Relaxed point defects in Li8TaNb7O24 (R3)

Each is one defect in a periodic cell, named by the atoms that it adds and removes. Nearby atoms may have rearranged, and its site needn't be the most stable one. Unless it was free, the lattice is the bulk crystal's, which may come from another functional.

O in place of one Nb atom (Li16Nb13O49Ta2, charge +2, atomic moments summing to 2.5 μB), loosely relaxed in r2SCAN:
80
Lattice="-5.1372 -8.8978 0 -10.2743 0 0 0 -5.9319 -9.2493" pbc="T T T"
Li -12.835 -10.395 -9.153
O -14.397 -13.209 -8.557
O -9.274 -13.222 -8.586
O -11.935 -12.176 -8.565
O -6.819 -12.049 -8.587
O -9.629 -10.329 -8.589
O -4.535 -10.257 -8.567
O -11.748 -8.713 -8.578
O -7.014 -8.586 -8.605
O -4.249 -7.616 -8.553
O -9.074 -7.442 -8.604
O -7.051 -6.242 -8.574
O -1.863 -5.868 -8.584
O -7.708 -7.429 -8.34
Ta -10.243 -11.884 -7.653
Nb -5.179 -11.838 -7.669
Nb -2.552 -7.385 -7.699
Li -12.877 -13.33 -7.001
Li -7.703 -13.31 -7.016
Li -10.23 -8.937 -6.95
Li -5.083 -8.913 -6.949
O -5.841 -4.495 -6.357
O -8.76 -11.756 -6.268
O -13.865 -11.72 -6.268
O -11.198 -10.632 -6.304
O -6.071 -10.543 -6.322
O -3.179 -8.819 -6.273
O -11.175 -7.287 -6.323
O -3.393 -6.087 -6.253
O -0.701 -4.393 -6.259
O -8.484 -8.84 -6.135
O -5.941 -7.471 -5.96
O -8.502 -5.951 -6.012
Nb -12.857 -10.385 -5.368
Nb -7.751 -10.302 -5.395
Nb -10.381 -5.918 -5.318
Nb -5.027 -5.839 -5.316
Li -7.691 -7.431 -4.859
Li -10.277 -11.792 -4.653
Li -5.109 -11.844 -4.707
Li -2.599 -7.492 -4.673
O -14.421 -10.248 -3.961
O -11.946 -9.095 -3.952
O -4.493 -7.397 -3.992
O -11.888 -5.86 -3.954
O -9.371 -4.63 -3.965
O -1.834 -2.961 -3.976
O -7.006 -2.906 -3.954
O -9.29 -10.297 -3.896
O -6.817 -9.17 -3.891
O -9.63 -7.341 -3.898
O -6.667 -5.776 -3.915
O -4.258 -4.588 -3.94
Nb -10.275 -8.907 -3.065
Nb -7.676 -4.439 -3.068
Nb -2.536 -4.412 -3.105
Ta -5.152 -8.941 -3.021
Li -12.838 -10.365 -2.37
Li -7.682 -10.329 -2.389
Li -10.242 -6.022 -2.352
Li -5.217 -5.921 -2.336
O -6.039 -7.618 -1.662
O -3.318 -5.838 -1.663
O -11.266 -4.405 -1.673
O -3.392 -3.115 -1.664
O -13.858 -8.756 -1.648
O -8.716 -8.792 -1.611
O -11.216 -7.65 -1.581
O -8.38 -5.862 -1.636
O -6.148 -4.276 -1.567
O -8.601 -3.137 -1.633
O -5.834 -1.429 -1.596
O -0.617 -1.439 -1.59
Nb -7.724 -7.416 -0.768
Nb -12.915 -7.32 -0.79
Nb -10.292 -3.08 -0.796
Nb -5.029 -2.938 -0.802
Li -10.204 -8.921 -0.104
Li -5.131 -8.796 -0.082
Li -7.777 -4.506 -0.102

O in place of one Nb atom (Li16Nb13O49Ta2, charge -2, atomic moments summing to 0.9 μB), loosely relaxed in r2SCAN:
80
Lattice="-5.1372 -8.8978 0 -10.2743 0 0 0 -5.9319 -9.2493" pbc="T T T"
O -14.415 -13.231 -8.564
O -9.281 -13.218 -8.578
O -11.912 -12.137 -8.575
O -6.788 -12.054 -8.595
O -4.289 -10.416 -8.579
O -6.478 -9.064 -8.632
O -4.157 -7.599 -8.594
O -9.208 -7.26 -8.611
O -7.211 -6.073 -8.589
O -1.853 -5.849 -8.569
O -9.588 -10.319 -8.542
O -11.69 -8.689 -8.54
O -7.908 -7.204 -8.231
Nb -5.128 -11.827 -7.674
Nb -2.538 -7.373 -7.657
Ta -10.26 -11.884 -7.615
Li -5.322 -8.846 -7.075
Li -7.687 -13.331 -6.957
Li -10.227 -8.847 -6.95
Li -7.731 -4.526 -6.945
O -8.716 -11.763 -6.274
O -11.191 -10.586 -6.293
O -6.015 -10.556 -6.281
O -3.244 -8.855 -6.284
O -3.423 -6.101 -6.267
O -5.819 -4.406 -6.317
O -13.83 -11.767 -6.23
O -8.492 -8.914 -6.156
O -11.263 -7.298 -6.223
O -6.033 -7.332 -6.208
O -0.715 -4.355 -6.237
O -8.651 -5.961 -6.086
Nb -12.872 -10.372 -5.373
Nb -7.714 -10.334 -5.381
Nb -5.149 -5.996 -5.403
Nb -10.286 -5.883 -5.333
Li -7.728 -7.391 -5.151
Li -10.289 -11.883 -4.668
Li -5.154 -11.851 -4.676
Li -12.807 -7.376 -4.624
O -14.424 -10.239 -3.958
O -6.732 -5.811 -3.998
O -4.259 -4.596 -3.969
O -7.027 -2.91 -3.952
O -9.29 -10.319 -3.9
O -11.945 -9.098 -3.944
O -6.792 -9.112 -3.939
O -9.628 -7.369 -3.881
O -4.455 -7.359 -3.914
O -1.852 -2.897 -3.923
O -11.871 -5.798 -3.847
O -9.421 -4.579 -3.844
Nb -7.681 -4.463 -3.075
Nb -2.638 -4.367 -3.067
Nb -10.264 -8.933 -3.048
Ta -5.148 -8.901 -3.034
Li -5.153 -5.956 -2.454
Li -10.316 -5.97 -2.413
Li -12.828 -10.372 -2.349
Li -2.565 -1.539 -2.328
O -6.08 -4.392 -1.751
O -13.846 -8.759 -1.672
O -6.045 -7.623 -1.653
O -3.302 -5.892 -1.663
O -8.693 -8.8 -1.607
O -11.199 -7.656 -1.565
O -8.398 -5.881 -1.63
O -11.209 -4.368 -1.602
O -3.364 -3.225 -1.584
O -8.535 -3.131 -1.572
O -5.825 -1.43 -1.606
O -0.615 -1.44 -1.618
Nb -12.904 -7.352 -0.765
Nb -10.248 -3.047 -0.755
Nb -7.733 -7.408 -0.74
Nb -5.234 -3.019 -0.697
Li -5.163 -8.776 -0.104
Li -2.522 -4.371 -0.079
Li -5.124 -0.076 -0.081
Li -7.7 -4.438 -0.001

O in place of one Nb atom (Li16Nb13O49Ta2, charge -4, atomic moments summing to 0.9 μB), loosely relaxed in r2SCAN:
80
Lattice="-5.1372 -8.8978 0 -10.2743 0 0 0 -5.9319 -9.2493" pbc="T T T"
Li -7.691 -10.384 -9.225
Li -5.122 -5.952 -9.243
O -8.551 -7.662 -8.96
O -14.411 -13.216 -8.577
O -9.261 -13.156 -8.574
O -6.775 -12.057 -8.593
O -11.873 -11.888 -8.601
O -4.355 -10.374 -8.569
O -6.555 -9.012 -8.647
O -11.91 -8.791 -8.593
O -4.236 -7.568 -8.57
O -1.889 -5.883 -8.567
O -6.855 -5.595 -8.602
O -9.546 -10.264 -8.487
O -9.712 -7.411 -8.334
Nb -5.09 -11.841 -7.678
Nb -2.581 -7.433 -7.675
Ta -10.288 -11.848 -7.607
Li -5.446 -8.839 -7.093
Li -7.702 -13.341 -6.97
Li -7.615 -4.773 -7.043
Li -10.168 -8.854 -6.841
O -11.158 -10.54 -6.26
O -3.276 -8.861 -6.263
O -3.434 -6.095 -6.256
O -5.791 -4.354 -6.285
O -0.72 -4.381 -6.272
O -13.811 -11.764 -6.236
O -8.69 -11.767 -6.243
O -5.993 -10.579 -6.247
O -11.307 -7.333 -6.222
O -6.021 -7.314 -6.185
O -8.655 -6.026 -6.155
O -8.432 -8.947 -6.102
Nb -12.866 -10.372 -5.369
Nb -5.138 -5.979 -5.372
Nb -10.282 -5.908 -5.382
Nb -7.679 -10.394 -5.323
Li -7.714 -7.405 -5.148
Li -12.793 -7.362 -4.632
Li -5.1 -2.993 -4.647
Li -0.032 -2.966 -4.61
O -11.929 -9.086 -3.964
O -9.569 -7.4 -3.977
O -6.723 -5.839 -4.001
O -6.992 -2.926 -3.994
O -9.284 -10.316 -3.877
O -14.388 -10.244 -3.929
O -6.741 -9.107 -3.899
O -4.416 -7.353 -3.897
O -11.831 -5.78 -3.885
O -9.392 -4.625 -3.93
O -4.238 -4.62 -3.928
O -1.86 -2.905 -3.851
Nb -10.251 -8.891 -3.06
Nb -7.679 -4.455 -3.098
Ta -5.103 -8.887 -2.997
Nb -2.63 -4.455 -2.953
Li -10.301 -5.873 -2.433
Li -5.043 -5.944 -2.349
Li -2.536 -1.574 -2.336
Li -7.721 -1.494 -2.324
O -6.082 -4.38 -1.752
O -11.106 -7.545 -1.725
O -8.388 -5.91 -1.663
O -8.581 -3.231 -1.736
O -13.808 -8.763 -1.644
O -8.674 -8.801 -1.608
O -6.017 -7.606 -1.624
O -3.182 -5.819 -1.585
O -11.155 -4.271 -1.596
O -3.432 -3.16 -1.582
O -5.87 -1.398 -1.626
O -0.571 -1.403 -1.589
Nb -7.726 -7.404 -0.734
Nb -10.192 -2.976 -0.653
Nb -5.273 -2.967 -0.702
Nb -12.704 -7.502 -0.648
Li -5.184 -8.744 -0.077
Li -2.581 -4.434 -0.134

Li in place of one O atom (Li17Nb14O47Ta2, charge +1), loosely relaxed in r2SCAN:
80
Lattice="-5.1372 -8.8978 0 -10.2743 0 0 0 -5.9319 -9.2493" pbc="T T T"
O -14.431 -13.225 -8.568
O -9.283 -13.164 -8.557
O -11.949 -11.994 -8.573
O -6.843 -11.946 -8.584
O -9.529 -10.321 -8.563
O -4.458 -10.316 -8.575
O -11.877 -8.742 -8.58
O -4.303 -7.581 -8.568
O -6.997 -5.808 -8.577
O -1.916 -5.844 -8.575
O -6.813 -8.909 -8.54
O -9.398 -7.661 -8.482
Nb -5.126 -11.856 -7.69
Nb -7.659 -7.399 -7.714
Nb -2.615 -7.383 -7.703
Ta -10.314 -11.847 -7.642
Li -7.693 -10.487 -7.64
Li -10.453 -8.862 -7.107
Li -7.734 -13.353 -6.999
Li -5.183 -8.895 -6.957
Li -12.839 -13.335 -6.948
O -8.697 -11.536 -6.301
O -11.218 -10.518 -6.316
O -6.143 -10.536 -6.308
O -3.299 -8.816 -6.274
O -11.313 -7.302 -6.267
O -6.15 -7.257 -6.297
O -8.636 -6.181 -6.284
O -3.454 -6.105 -6.261
O -0.707 -4.388 -6.288
O -5.779 -4.338 -6.275
O -13.887 -11.715 -6.242
Nb -12.884 -10.322 -5.382
Nb -10.302 -5.94 -5.412
Nb -5.119 -5.934 -5.353
Nb -7.597 -10.537 -5.031
Li -10.294 -11.863 -4.688
Li -2.586 -7.396 -4.685
Li -10.174 -2.995 -4.661
Li -7.655 -7.38 -4.647
O -14.441 -10.219 -3.956
O -11.961 -9.066 -3.954
O -9.573 -7.389 -3.992
O -6.706 -5.798 -3.978
O -9.388 -4.646 -3.995
O -4.219 -4.59 -3.998
O -7.026 -2.885 -4.004
O -9.304 -10.264 -3.947
O -6.816 -9.049 -3.905
O -4.469 -7.34 -3.936
O -11.834 -5.841 -3.921
O -1.764 -2.964 -3.863
Nb -7.708 -4.42 -3.151
Nb -10.294 -8.86 -3.065
Ta -5.107 -8.873 -2.992
Nb -2.594 -4.582 -2.961
Li -12.853 -10.363 -2.376
Li -10.263 -5.897 -2.39
Li -5.186 -5.933 -2.376
Li -2.544 -1.454 -2.075
O -11.174 -7.576 -1.662
O -8.386 -5.856 -1.686
O -6.148 -4.309 -1.681
O -8.6 -3.146 -1.692
O -13.861 -8.77 -1.641
O -8.732 -8.75 -1.607
O -6.058 -7.59 -1.637
O -3.298 -5.873 -1.629
O -11.262 -4.318 -1.594
O -3.485 -3.126 -1.631
O -5.845 -1.424 -1.624
O -0.642 -1.399 -1.611
Nb -5.151 -2.965 -0.758
Nb -12.81 -7.421 -0.701
Nb -7.74 -7.372 -0.744
Nb -10.241 -2.978 -0.727
Li -7.713 -4.43 -0.479
Li -10.246 -8.858 -0.057
Li -2.562 -4.417 -0.001
Li -0.019 -0.022 -0.018

Li in place of one O atom (Li17Nb14O47Ta2, charge +3), loosely relaxed in r2SCAN:
80
Lattice="-5.1372 -8.8978 0 -10.2743 0 0 0 -5.9319 -9.2493" pbc="T T T"
Li -2.561 -10.334 -9.204
O -6.916 -5.832 -8.678
O -14.401 -13.237 -8.564
O -11.94 -12.033 -8.593
O -6.827 -11.953 -8.577
O -4.469 -10.314 -8.574
O -11.87 -8.725 -8.592
O -4.299 -7.58 -8.587
O -1.924 -5.844 -8.574
O -9.273 -13.156 -8.548
O -9.527 -10.298 -8.528
O -6.828 -8.85 -8.497
O -9.355 -7.633 -8.494
Nb -7.634 -7.265 -7.785
Nb -5.101 -11.869 -7.703
Nb -2.623 -7.374 -7.704
Ta -10.304 -11.844 -7.645
Li -7.677 -10.523 -7.615
Li -10.519 -8.878 -7.155
Li -7.726 -13.361 -7.01
Li -5.201 -8.906 -6.97
Li -12.865 -13.264 -6.892
O -8.683 -11.53 -6.269
O -11.231 -10.537 -6.326
O -6.187 -10.505 -6.294
O -3.307 -8.803 -6.278
O -11.314 -7.307 -6.271
O -6.235 -7.32 -6.251
O -8.616 -6.232 -6.301
O -3.492 -6.102 -6.268
O -5.781 -4.365 -6.277
O -0.688 -4.408 -6.284
O -13.912 -11.697 -6.236
Nb -12.884 -10.302 -5.383
Nb -10.309 -5.958 -5.412
Nb -5.159 -5.966 -5.384
Nb -7.525 -10.664 -4.931
Li -10.303 -11.841 -4.7
Li -2.605 -7.415 -4.699
Li -10.086 -3.027 -4.659
Li -7.66 -7.337 -4.482
O -9.268 -10.243 -3.985
O -11.955 -9.066 -3.965
O -6.828 -9.068 -3.964
O -9.575 -7.393 -3.998
O -4.503 -7.347 -3.954
O -6.673 -5.771 -3.958
O -9.36 -4.684 -4.002
O -4.194 -4.586 -4.012
O -7.031 -2.875 -4.007
O -14.438 -10.214 -3.947
O -11.853 -5.841 -3.939
O -1.659 -3.057 -3.858
Nb -10.287 -8.877 -3.075
Nb -7.7 -4.397 -3.136
Ta -5.123 -8.876 -3
Nb -2.634 -4.618 -2.97
Li -12.848 -10.36 -2.397
Li -10.238 -5.893 -2.399
Li -5.263 -5.941 -2.358
Li -2.569 -1.434 -1.902
O -13.842 -8.731 -1.658
O -11.199 -7.542 -1.708
O -8.38 -5.844 -1.677
O -6.16 -4.297 -1.658
O -8.617 -3.138 -1.693
O -3.489 -3.133 -1.664
O -8.751 -8.725 -1.606
O -6.07 -7.611 -1.648
O -3.354 -5.864 -1.63
O -11.282 -4.35 -1.581
O -5.834 -1.421 -1.645
O -0.638 -1.407 -1.616
Nb -12.815 -7.379 -0.764
Nb -5.147 -2.957 -0.762
Nb -7.741 -7.353 -0.738
Nb -10.264 -2.995 -0.747
Li -7.713 -4.41 -0.454
Li -10.182 -8.853 -0.093
Li -0.037 -0.01 -0.013

Li in place of one O atom (Li17Nb14O47Ta2, charge +4, atomic moments summing to 0.8 μB), loosely relaxed in r2SCAN:
80
Lattice="-5.1372 -8.8978 0 -10.2743 0 0 0 -5.9319 -9.2493" pbc="T T T"
Li -2.587 -10.349 -9.182
O -6.885 -5.829 -8.669
O -14.396 -13.227 -8.564
O -9.277 -13.132 -8.559
O -11.937 -12.026 -8.596
O -6.837 -11.962 -8.578
O -9.519 -10.283 -8.557
O -4.489 -10.304 -8.585
O -11.881 -8.732 -8.61
O -4.325 -7.589 -8.578
O -1.929 -5.852 -8.6
O -6.859 -8.854 -8.532
O -9.305 -7.89 -8.251
Nb -5.106 -11.862 -7.708
Nb -2.628 -7.375 -7.726
Nb -7.456 -7.253 -7.681
Ta -10.317 -11.864 -7.612
Li -7.677 -10.525 -7.624
Li -10.543 -8.896 -7.075
Li -7.723 -13.329 -7.036
Li -12.888 -13.239 -6.912
Li -5.141 -8.943 -6.945
O -8.647 -6.228 -6.397
O -8.693 -11.537 -6.283
O -11.233 -10.541 -6.32
O -6.2 -10.492 -6.311
O -3.292 -8.791 -6.271
O -11.338 -7.3 -6.286
O -3.502 -6.082 -6.29
O -5.785 -4.369 -6.292
O -0.699 -4.402 -6.29
O -13.925 -11.686 -6.246
O -6.192 -7.346 -6.205
Nb -12.891 -10.302 -5.375
Nb -10.333 -5.949 -5.427
Nb -5.092 -5.905 -5.317
Nb -7.533 -10.668 -4.952
Li -10.317 -11.796 -4.677
Li -2.594 -7.444 -4.702
Li -10.079 -3.031 -4.669
Li -7.654 -7.35 -4.43
O -14.445 -10.208 -3.95
O -9.261 -10.241 -3.997
O -11.957 -9.07 -3.965
O -9.579 -7.39 -4.031
O -11.878 -5.837 -3.971
O -6.687 -5.764 -3.97
O -9.363 -4.702 -4.027
O -4.214 -4.564 -4.014
O -7.043 -2.868 -4.007
O -6.817 -9.09 -3.942
O -4.488 -7.342 -3.941
O -1.657 -3.068 -3.875
Nb -10.28 -8.873 -3.09
Nb -7.711 -4.391 -3.141
Ta -5.115 -8.879 -2.99
Nb -2.627 -4.621 -2.966
Li -12.844 -10.352 -2.382
Li -10.228 -5.922 -2.412
Li -5.275 -5.936 -2.319
Li -2.561 -1.403 -1.92
O -6.078 -7.599 -1.667
O -11.206 -7.541 -1.724
O -8.394 -5.829 -1.684
O -6.168 -4.285 -1.67
O -8.65 -3.119 -1.708
O -3.47 -3.127 -1.68
O -5.823 -1.415 -1.66
O -13.851 -8.743 -1.622
O -8.758 -8.711 -1.618
O -3.345 -5.87 -1.637
O -11.282 -4.388 -1.614
O -0.62 -1.393 -1.569
Nb -12.807 -7.389 -0.757
Nb -10.302 -3.036 -0.769
Nb -5.134 -2.95 -0.793
Nb -7.746 -7.334 -0.748
Li -7.737 -4.377 -0.445
Li -10.166 -8.847 -0.126
Li -5.197 -8.842 -0.056

Li in place of one Ta atom (Li17Nb14O48Ta, charge -4), relaxed in r2SCAN:
80
Lattice="-5.1372 -8.8978 0 -10.2743 0 0 0 -5.9319 -9.2493" pbc="T T T"
Li -12.802 -10.426 -9.248
O -9.174 -13.306 -8.608
O -14.473 -13.247 -8.581
O -12.072 -12.097 -8.606
O -6.797 -12.001 -8.591
O -4.442 -10.327 -8.584
O -9.57 -10.177 -8.599
O -11.9 -8.784 -8.598
O -6.719 -8.781 -8.582
O -4.245 -7.589 -8.579
O -9.378 -7.528 -8.573
O -6.99 -5.911 -8.596
O -1.835 -5.907 -8.576
Li -10.273 -11.861 -7.691
Nb -5.137 -11.877 -7.695
Nb -7.722 -7.403 -7.694
Nb -2.549 -7.402 -7.692
Li -7.903 -13.286 -7.044
Li -12.69 -13.203 -7.035
Li -10.225 -9.097 -7.031
Li -5.139 -8.894 -6.966
O -6.002 -10.547 -6.265
O -3.279 -8.822 -6.261
O -11.232 -7.321 -6.276
O -6.136 -7.324 -6.257
O -8.599 -6.065 -6.286
O -3.442 -6.128 -6.253
O -0.724 -4.413 -6.282
O -13.864 -11.758 -6.242
O -8.632 -11.725 -6.203
O -11.218 -10.514 -6.201
O -8.383 -8.81 -6.246
O -5.839 -4.459 -6.198
Nb -12.846 -10.365 -5.38
Nb -7.695 -10.39 -5.378
Nb -10.275 -5.927 -5.406
Nb -5.149 -5.938 -5.375
Li -10.279 -11.86 -5.007
Li -5.101 -11.781 -4.643
Li -7.648 -7.49 -4.646
Li -2.653 -7.428 -4.642
O -9.305 -10.262 -3.973
O -9.58 -7.359 -3.972
O -11.856 -5.817 -3.971
O -9.385 -4.625 -3.967
O -4.239 -4.605 -3.968
O -7.005 -2.925 -3.969
O -14.398 -10.222 -3.897
O -6.79 -9.114 -3.896
O -11.958 -9.048 -3.928
O -4.493 -7.355 -3.893
O -6.74 -5.834 -3.928
O -1.854 -2.918 -3.931
Nb -10.263 -8.901 -3.073
Nb -2.582 -4.454 -3.07
Nb -7.701 -4.432 -3.072
Ta -5.137 -8.896 -2.907
Li -7.609 -10.359 -2.375
Li -12.913 -10.307 -2.379
Li -5.165 -6.026 -2.375
Li -10.273 -5.929 -2.388
O -8.698 -8.815 -1.682
O -11.131 -7.583 -1.663
O -3.28 -5.856 -1.684
O -8.419 -5.846 -1.654
O -11.277 -4.363 -1.658
O -8.573 -3.128 -1.687
O -3.47 -3.12 -1.655
O -13.847 -8.746 -1.605
O -6.052 -7.619 -1.608
O -6.109 -4.336 -1.645
O -5.84 -1.441 -1.65
O -0.647 -1.426 -1.6
Nb -5.139 -2.961 -0.756
Nb -7.855 -7.397 -0.682
Nb -12.754 -7.297 -0.679
Nb -10.218 -3.101 -0.678
Li -5.136 -8.898 -0.135
Li -10.255 -8.843 -0.003
Li -7.762 -4.464 -0.003

Li in place of one Nb atom (Li17Nb13O48Ta2, charge -4), loosely relaxed in r2SCAN:
80
Lattice="-5.1372 -8.8978 0 -10.2743 0 0 0 -5.9319 -9.2493" pbc="T T T"
Li -7.693 -10.331 -9.237
Li -10.229 -5.98 -9.234
Li -5.19 -5.943 -9.241
O -14.466 -13.241 -8.594
O -9.282 -13.209 -8.58
O -11.922 -11.996 -8.572
O -6.803 -12.041 -8.59
O -9.57 -10.368 -8.587
O -4.395 -10.363 -8.576
O -6.602 -8.866 -8.61
O -11.908 -8.796 -8.586
O -9.504 -7.648 -8.608
O -4.229 -7.548 -8.587
O -1.873 -5.879 -8.587
O -7.006 -5.747 -8.607
Ta -10.287 -11.851 -7.656
Nb -5.112 -11.854 -7.697
Li -7.707 -7.423 -7.7
Nb -2.565 -7.432 -7.699
Li -5.331 -8.841 -7.061
Li -7.709 -13.34 -6.964
Li -10.124 -8.761 -7.046
Li -7.642 -4.659 -7.045
O -13.805 -11.772 -6.269
O -8.709 -11.76 -6.267
O -6.012 -10.579 -6.263
O -11.175 -10.541 -6.298
O -3.287 -8.863 -6.286
O -3.428 -6.101 -6.259
O -5.792 -4.369 -6.267
O -0.711 -4.376 -6.261
O -8.41 -8.901 -6.203
O -11.289 -7.311 -6.247
O -6.064 -7.286 -6.215
O -8.641 -6.065 -6.199
Nb -12.86 -10.375 -5.398
Nb -7.706 -10.36 -5.38
Nb -5.127 -5.969 -5.381
Nb -10.268 -5.921 -5.389
Li -7.703 -7.417 -4.999
Li -5.205 -11.866 -4.644
Li -2.544 -7.345 -4.642
Li -5.082 -3.035 -4.641
O -14.419 -10.242 -3.971
O -11.941 -9.076 -3.976
O -6.787 -9.065 -3.973
O -9.566 -7.377 -3.969
O -6.742 -5.812 -3.988
O -7.011 -2.911 -3.975
O -9.3 -10.289 -3.93
O -4.44 -7.37 -3.929
O -11.822 -5.793 -3.898
O -4.235 -4.663 -3.9
O -9.392 -4.597 -3.926
O -1.914 -2.901 -3.905
Nb -10.262 -8.884 -3.078
Nb -7.692 -4.457 -3.08
Ta -5.15 -8.9 -3.037
Nb -2.568 -4.448 -2.92
Li -12.844 -10.374 -2.385
Li -10.343 -5.858 -2.379
Li -5.035 -5.921 -2.375
Li -2.587 -1.581 -2.374
O -13.851 -8.792 -1.678
O -11.137 -7.581 -1.692
O -6.047 -7.594 -1.671
O -8.402 -5.892 -1.656
O -6.12 -4.37 -1.694
O -8.553 -3.138 -1.663
O -5.848 -1.403 -1.663
O -0.687 -1.414 -1.707
O -8.679 -8.79 -1.641
O -3.224 -5.884 -1.582
O -11.261 -4.299 -1.592
O -3.484 -3.155 -1.594
Nb -12.768 -7.544 -0.665
Nb -7.723 -7.409 -0.746
Nb -5.289 -2.953 -0.679
Nb -10.171 -2.865 -0.663
Li -2.551 -4.469 -0.14

Li in place of one Nb atom (Li17Nb13O48Ta2, charge -3, atomic moments summing to 0.8 μB), loosely relaxed in r2SCAN:
80
Lattice="-5.1372 -8.8978 0 -10.2743 0 0 0 -5.9319 -9.2493" pbc="T T T"
Li -7.703 -10.347 -9.243
Li -10.243 -5.958 -9.236
Li -5.165 -5.94 -9.245
O -14.455 -13.228 -8.61
O -9.277 -13.21 -8.579
O -11.911 -12.02 -8.581
O -6.805 -12.041 -8.591
O -9.581 -10.361 -8.584
O -4.407 -10.354 -8.576
O -6.613 -8.861 -8.605
O -11.9 -8.792 -8.583
O -9.492 -7.623 -8.601
O -4.23 -7.554 -8.587
O -1.876 -5.877 -8.585
O -6.992 -5.739 -8.599
Nb -5.12 -11.859 -7.697
Li -7.7 -7.42 -7.67
Nb -2.569 -7.424 -7.694
Ta -10.267 -11.859 -7.643
Li -5.307 -8.846 -7.052
Li -7.706 -13.346 -6.972
Li -10.138 -8.763 -7.032
Li -7.649 -4.638 -7.03
O -13.813 -11.77 -6.269
O -8.705 -11.761 -6.267
O -11.175 -10.553 -6.296
O -6.014 -10.573 -6.268
O -3.282 -8.857 -6.281
O -3.433 -6.102 -6.256
O -5.794 -4.378 -6.271
O -0.707 -4.377 -6.266
O -8.411 -8.899 -6.21
O -11.286 -7.308 -6.249
O -6.067 -7.296 -6.219
O -8.634 -6.063 -6.207
Nb -12.861 -10.375 -5.4
Nb -7.702 -10.356 -5.385
Nb -5.134 -5.982 -5.383
Nb -10.26 -5.923 -5.399
Li -7.705 -7.415 -4.985
Li -5.181 -11.86 -4.656
Li -2.549 -7.37 -4.652
Li -5.108 -3.016 -4.652
O -14.419 -10.238 -3.969
O -11.935 -9.085 -3.976
O -6.787 -9.07 -3.973
O -9.568 -7.377 -3.975
O -6.743 -5.813 -3.987
O -7.026 -2.916 -3.971
O -9.288 -10.298 -3.926
O -4.443 -7.36 -3.917
O -11.835 -5.802 -3.905
O -9.407 -4.606 -3.916
O -4.252 -4.635 -3.898
O -1.891 -2.909 -3.904
Nb -10.255 -8.888 -3.086
Nb -7.701 -4.463 -3.08
Ta -5.151 -8.903 -3.037
Nb -2.579 -4.455 -2.988
Li -12.843 -10.385 -2.406
Li -10.336 -5.877 -2.375
Li -5.056 -5.924 -2.371
Li -2.578 -1.562 -2.371
O -13.842 -8.8 -1.675
O -11.144 -7.589 -1.699
O -6.041 -7.599 -1.666
O -8.403 -5.89 -1.652
O -6.12 -4.363 -1.689
O -8.568 -3.144 -1.652
O -5.843 -1.414 -1.661
O -0.684 -1.417 -1.701
O -8.683 -8.789 -1.641
O -3.205 -5.873 -1.593
O -11.284 -4.303 -1.577
O -3.465 -3.16 -1.58
Nb -12.781 -7.522 -0.704
Nb -7.721 -7.411 -0.749
Nb -5.282 -2.955 -0.683
Nb -10.165 -2.843 -0.639
Li -2.561 -4.469 -0.108

Ta in place of one O atom (Li16Nb14O47Ta3, charge +1), loosely relaxed in r2SCAN:
80
Lattice="-5.1372 -8.8978 0 -10.2743 0 0 0 -5.9319 -9.2493" pbc="T T T"
Li -7.661 -10.333 -9.226
O -14.403 -13.25 -8.614
O -9.312 -13.181 -8.598
O -11.948 -12.053 -8.597
O -4.434 -10.352 -8.639
O -9.598 -10.322 -8.567
O -11.928 -8.783 -8.641
O -6.711 -8.751 -8.578
O -9.391 -7.577 -8.608
O -7.013 -5.851 -8.598
O -6.805 -12.155 -8.505
O -4.245 -7.556 -8.495
Nb -5.001 -11.862 -7.662
Nb -7.738 -7.37 -7.715
Ta -10.314 -11.9 -7.645
Nb -2.499 -7.324 -7.207
Li -12.808 -13.361 -7.012
Li -10.255 -8.901 -6.984
Li -5.138 -8.855 -7.021
Li -7.694 -13.208 -6.857
O -6.026 -10.527 -6.374
O -13.838 -11.783 -6.261
O -8.727 -11.701 -6.326
O -11.189 -10.552 -6.301
O -3.303 -8.919 -6.264
O -8.397 -8.796 -6.301
O -11.088 -7.259 -6.28
O -6.1 -7.288 -6.28
O -8.527 -6.083 -6.261
O -0.675 -4.391 -6.286
O -5.835 -4.344 -6.269
O -3.451 -5.968 -6.15
Nb -7.68 -10.341 -5.496
Nb -12.823 -10.408 -5.324
Nb -5.224 -5.928 -5.331
Nb -10.154 -5.799 -5.293
Li -7.697 -7.436 -4.669
Li -10.275 -11.851 -4.647
Li -15.395 -11.844 -4.622
Li -12.876 -7.379 -4.341
O -1.893 -2.924 -4.083
O -9.279 -10.237 -4.035
O -11.942 -9.057 -3.981
O -6.788 -9.117 -4.002
O -11.813 -5.805 -3.955
O -6.726 -5.825 -3.962
O -9.349 -4.583 -3.961
O -14.432 -10.251 -3.921
O -9.551 -7.352 -3.938
O -4.506 -7.373 -3.925
O -4.278 -4.61 -3.921
O -7.024 -2.898 -3.94
Nb -10.253 -8.89 -3.103
Nb -2.581 -4.425 -3.119
Ta -5.153 -8.906 -3.031
Li -7.715 -10.453 -2.936
Nb -7.624 -4.447 -2.946
Li -12.854 -10.381 -2.366
Li -10.283 -5.952 -2.394
Li -5.111 -5.925 -2.35
O -8.631 -8.893 -1.651
O -13.857 -8.784 -1.665
O -11.152 -7.61 -1.663
O -8.46 -5.906 -1.707
O -3.224 -5.873 -1.671
O -11.236 -4.337 -1.694
O -6.12 -4.343 -1.654
O -3.314 -3.079 -1.704
O -5.826 -1.404 -1.67
O -6.018 -7.624 -1.619
O -8.605 -3.124 -1.635
O -0.836 -1.405 -1.583
Nb -12.828 -7.408 -0.784
Nb -7.63 -7.296 -0.655
Nb -10.259 -3.09 -0.697
Nb -5.133 -2.865 -0.69
Ta -2.648 -1.4 -0.485
Li -15.305 -8.913 -0.113
Li -12.834 -4.519 -0.076
Li -10.325 -8.796 -0.028
